Relaxed structures: P6/mmm YCo5(0001) on Fm-3m GeTe(111)

3 cells of YCo5(0001) on 4 of GeTe(111), with [01-10] along [01-1]; the film is strained by −1.4% and −1.4% in the plane and +1.5% along its normal. The learned potential PET-MAD placed the film on the substrate, for up to three pairs of terminations. DFT then relaxed up to 6 Å on each side of the interface, with the rest of the substrate held and the rest of the film rigid, and the same atoms of each slab alone.

The interface (45 Co, 28 Ge, 28 Te and 9 Y atoms), relaxed in r2SCAN+rVV10:
110
Lattice="4.2036 7.2808 0 -8.4071 0 0 0 0 48" pbc="T T F"
Ge -2.088 6.057 6.852
Ge 2.116 6.057 6.852
Te -6.301 1.146 8.242
Te -2.098 1.146 8.242
Te -4.189 4.823 8.223
Te 0.015 4.823 8.223
Ge -4.196 0.042 9.777
Ge 0.008 0.042 9.777
Ge -2.097 3.708 10.295
Ge 2.106 3.708 10.295
Te -4.2 2.41 11.759
Te 0.004 2.41 11.759
Te -2.101 6.015 11.845
Te 2.103 6.015 11.845
Ge -6.305 1.214 13.527
Ge -2.102 1.214 13.527
Ge -4.204 4.854 13.527
Ge 0 4.854 13.527
Te -4.204 0 15.243
Te 0 0 15.243
Te -2.102 3.64 15.243
Te 2.102 3.64 15.243
Ge -4.204 2.427 16.959
Ge 0 2.427 16.959
Ge -2.102 6.067 16.959
Ge 2.102 6.067 16.959
Te -6.305 1.214 18.675
Te -2.102 1.214 18.675
Te -4.204 4.854 18.675
Te 0 4.854 18.675
Ge -4.204 0 20.391
Ge 0 0 20.391
Ge -2.102 3.64 20.391
Ge 2.102 3.64 20.391
Te -4.204 2.427 22.107
Te 0 2.427 22.107
Te -2.102 6.067 22.107
Te 2.102 6.067 22.107
Ge -6.305 1.214 23.823
Ge -2.102 1.214 23.823
Ge -4.204 4.854 23.823
Ge 0 4.854 23.823
Te 2.048 3.616 25.5
Te 0.003 7.271 25.511
Te 4.176 7.268 25.512
Te -2.16 3.643 25.667
Ge 2.229 5.94 27.13
Ge -2.076 6.081 27.069
Ge -4.223 2.521 27.163
Te -4.07 4.872 28.906
Te -2.407 0.977 29.002
Ge 0.27 2.051 29.043
Te -0.034 4.848 28.96
Te -5.823 0.488 30.32
Ge -1.537 2.738 30.924
Ge 2.729 5.114 30.94
Co 0.613 6.355 31.343
Co -1.481 5.192 31.416
Co -3.626 1.493 31.489
Co 0.509 1.585 31.502
Co 0.621 3.954 31.52
Co -1.53 0.253 31.603
Co -3.549 3.929 31.61
Co -3.585 6.389 31.553
Co -5.709 2.777 31.673
Y -5.753 0.276 33.468
Co -0.149 0.248 33.598
Co -2.982 0.283 33.596
Co 1.296 2.642 33.634
Co -4.427 2.759 33.615
Co -3.057 5.187 33.591
Co -0.124 5.219 33.572
Y -1.559 2.743 33.762
Y 2.603 5.152 33.787
Co -1.521 5.176 35.546
Co 0.529 6.413 35.534
Co -1.575 0.304 35.602
Co -3.702 1.539 35.56
Co 0.529 1.468 35.56
Co -5.807 2.714 35.586
Co 0.526 3.947 35.599
Co -3.663 3.953 35.612
Co -3.633 6.346 35.565
Y -5.767 0.302 37.55
Co -2.965 0.302 37.55
Co -0.163 0.302 37.55
Co -4.366 2.729 37.55
Y -1.564 2.729 37.55
Co 1.239 2.729 37.55
Co -2.965 5.156 37.55
Co -0.162 5.156 37.55
Y 2.64 5.156 37.55
Co -1.564 0.302 39.523
Co -3.666 1.516 39.523
Co 0.538 1.516 39.523
Co -5.767 2.729 39.523
Co -3.666 3.943 39.523
Co 0.538 3.943 39.523
Co -1.564 5.156 39.523
Co -3.666 6.37 39.523
Co 0.538 6.37 39.523
Y -5.767 0.302 41.497
Co -2.965 0.302 41.497
Co -0.163 0.302 41.497
Co -4.366 2.729 41.497
Y -1.564 2.729 41.497
Co 1.239 2.729 41.497
Co -2.965 5.156 41.497
Co -0.162 5.156 41.497
Y 2.64 5.156 41.497

The strained slab of P6/mmm YCo5(0001) alone (45 Co and 9 Y atoms), relaxed in r2SCAN+rVV10:
54
Lattice="4.2036 7.2808 0 -8.4071 0 0 0 0 23.04" pbc="T T F"
Co -1.433 0.173 6.627
Co -3.535 1.386 6.625
Co 0.668 1.386 6.615
Co -5.637 2.6 6.627
Co -3.535 3.813 6.615
Co 0.668 3.813 6.625
Co -1.433 5.027 6.627
Co -3.535 6.24 6.625
Co 0.668 6.24 6.615
Y -5.637 0.173 8.544
Y -1.433 2.6 8.544
Y 2.77 5.027 8.544
Co -2.857 0.152 8.552
Co -0.01 0.194 8.552
Co -4.213 2.621 8.552
Co 1.347 2.579 8.552
Co -2.857 5.006 8.552
Co -0.01 5.048 8.552
Co -1.433 0.173 10.523
Co -3.535 1.386 10.529
Co 0.668 1.386 10.541
Co -5.637 2.6 10.523
Co -3.535 3.813 10.541
Co 0.669 3.813 10.529
Co -1.433 5.027 10.523
Co -3.535 6.24 10.529
Co 0.668 6.24 10.541
Y -5.637 0.173 12.507
Co -2.835 0.173 12.507
Co -0.032 0.173 12.507
Co -4.236 2.6 12.507
Y -1.433 2.6 12.507
Co 1.369 2.6 12.507
Co -2.835 5.027 12.507
Co -0.032 5.027 12.507
Y 2.77 5.027 12.507
Co -1.433 0.173 14.48
Co -3.535 1.386 14.48
Co 0.668 1.386 14.48
Co -5.637 2.6 14.48
Co -3.535 3.813 14.48
Co 0.668 3.813 14.48
Co -1.433 5.027 14.48
Co -3.535 6.24 14.48
Co 0.668 6.24 14.48
Y -5.637 0.173 16.453
Co -2.835 0.173 16.453
Co -0.032 0.173 16.453
Co -4.236 2.6 16.453
Y -1.433 2.6 16.453
Co 1.369 2.6 16.453
Co -2.835 5.027 16.453
Co -0.032 5.027 16.453
Y 2.77 5.027 16.453

The interface (45 Co, 28 Ge, 28 Te and 9 Y atoms), relaxed in r2SCAN+rVV10:
110
Lattice="4.2036 7.2808 0 -8.4071 0 0 0 0 50.4" pbc="T T F"
Ge -2.088 6.057 7.585
Ge 2.116 6.057 7.585
Te -6.301 1.146 8.975
Te -2.098 1.146 8.975
Te -4.189 4.823 8.957
Te 0.015 4.823 8.957
Ge -4.196 0.042 10.51
Ge 0.008 0.042 10.51
Ge -2.097 3.708 11.028
Ge 2.106 3.708 11.028
Te -4.2 2.41 12.493
Te 0.004 2.41 12.493
Te -2.101 6.015 12.578
Te 2.103 6.015 12.578
Ge -6.305 1.214 14.26
Ge -2.102 1.214 14.26
Ge -4.204 4.854 14.26
Ge 0 4.854 14.26
Te -4.204 0 15.976
Te 0 0 15.976
Te -2.102 3.64 15.976
Te 2.102 3.64 15.976
Ge -4.204 2.427 17.692
Ge 0 2.427 17.692
Ge -2.102 6.067 17.692
Ge 2.102 6.067 17.692
Te -6.305 1.214 19.408
Te -2.102 1.214 19.408
Te -4.204 4.854 19.408
Te 0 4.854 19.408
Ge -4.204 0 21.124
Ge 0 0 21.124
Ge -2.102 3.64 21.124
Ge 2.102 3.64 21.124
Te -4.204 2.427 22.84
Te 0 2.427 22.84
Te -2.102 6.067 22.84
Te 2.102 6.067 22.84
Ge -6.305 1.214 24.556
Ge -2.102 1.214 24.556
Ge -4.204 4.854 24.556
Ge 0 4.854 24.556
Te -4.222 0.061 26.084
Te -2.063 3.622 26.407
Te 2.054 3.644 26.396
Te -4.202 7.277 26.353
Ge 0.01 2.49 27.887
Ge -2.103 6.015 27.899
Ge 2.097 6.05 27.903
Ge -4.2 2.628 28.956
Te -4.225 5.213 29.48
Te -0.025 4.284 30.601
Te -6.382 0.238 30.842
Te -2.079 0.252 30.829
Ge -5.875 2.869 30.95
Ge -2.566 2.898 30.955
Y -0.022 1.714 32.77
Co -1.462 4.067 32.891
Co 1.413 4.053 32.889
Y -0.024 6.506 32.881
Co -5.563 1.714 33.014
Co -2.889 1.715 33.01
Y -4.23 4.255 33.064
Co -2.858 6.632 33.094
Co 2.801 6.643 33.094
Co -4.229 1.714 34.94
Co -6.346 2.93 34.907
Co -2.122 2.936 34.905
Co -0.019 4.122 34.86
Co -2.087 5.331 34.893
Co 2.056 5.333 34.888
Co -6.328 0.519 34.96
Co -2.136 0.53 34.962
Co -4.235 6.602 34.97
Co -5.643 1.675 36.928
Co -2.818 1.716 36.929
Y -0.032 1.713 36.874
Y -4.228 4.146 36.917
Co -1.355 4.144 36.901
Co 1.308 4.155 36.904
Co -2.8 6.609 36.917
Y -0.019 6.577 36.875
Co 2.751 6.565 36.918
Co -6.331 0.5 38.883
Co -2.128 0.5 38.883
Co -4.23 1.713 38.883
Co -6.331 2.927 38.883
Co -2.128 2.927 38.883
Co -0.026 4.14 38.883
Co -2.128 5.354 38.883
Co 2.076 5.354 38.883
Co -4.23 6.567 38.883
Co -5.631 1.713 40.857
Co -2.828 1.713 40.857
Y -0.026 1.713 40.857
Y -4.23 4.14 40.857
Co -1.427 4.14 40.857
Co 1.375 4.14 40.857
Co -2.828 6.567 40.857
Y -0.026 6.567 40.857
Co 2.776 6.567 40.857
Co -6.331 0.5 42.83
Co -2.128 0.5 42.83
Co -4.23 1.713 42.83
Co -6.331 2.927 42.83
Co -2.128 2.927 42.83
Co -0.026 4.14 42.83
Co -2.128 5.354 42.83
Co 2.076 5.354 42.83
Co -4.23 6.567 42.83

The strained slab of P6/mmm YCo5(0001) alone (45 Co and 9 Y atoms), relaxed in r2SCAN+rVV10:
54
Lattice="4.2036 7.2808 0 -8.4071 0 0 0 0 23.04" pbc="T T F"
Y -0.022 1.718 6.539
Y -4.235 4.139 6.54
Y -0.027 6.569 6.546
Co -5.632 1.718 6.655
Co -2.824 1.723 6.655
Co -1.433 4.136 6.655
Co 1.377 4.14 6.655
Co -2.837 6.568 6.655
Co 2.785 6.569 6.655
Co -6.328 0.499 8.525
Co -2.128 0.502 8.534
Co -4.23 1.713 8.528
Co -2.131 2.93 8.539
Co -0.027 4.147 8.524
Co -2.132 5.353 8.536
Co 2.073 5.357 8.528
Co -4.23 6.566 8.539
Co -6.331 2.929 8.551
Co -5.637 1.733 10.54
Y -0.022 1.718 10.501
Co -2.821 1.782 10.542
Y -4.234 4.14 10.518
Co -1.436 4.077 10.541
Co 1.387 4.128 10.54
Co 2.838 6.543 10.542
Co -2.89 6.595 10.541
Y -0.026 6.57 10.503
Co -6.331 0.502 12.507
Co -2.128 0.502 12.507
Co -4.229 1.716 12.507
Co -6.331 2.929 12.507
Co -2.128 2.929 12.507
Co -0.026 4.143 12.507
Co -2.128 5.356 12.507
Co 2.076 5.356 12.507
Co -4.229 6.57 12.507
Co -5.631 1.716 14.48
Co -2.828 1.716 14.48
Y -0.026 1.716 14.48
Y -4.229 4.143 14.48
Co -1.427 4.143 14.48
Co 1.375 4.143 14.48
Co -2.828 6.57 14.48
Y -0.026 6.57 14.48
Co 2.776 6.57 14.48
Co -6.331 0.502 16.453
Co -2.128 0.502 16.453
Co -4.229 1.716 16.453
Co -6.331 2.929 16.453
Co -2.128 2.929 16.453
Co -0.026 4.143 16.453
Co -2.128 5.356 16.453
Co 2.076 5.356 16.453
Co -4.229 6.57 16.453
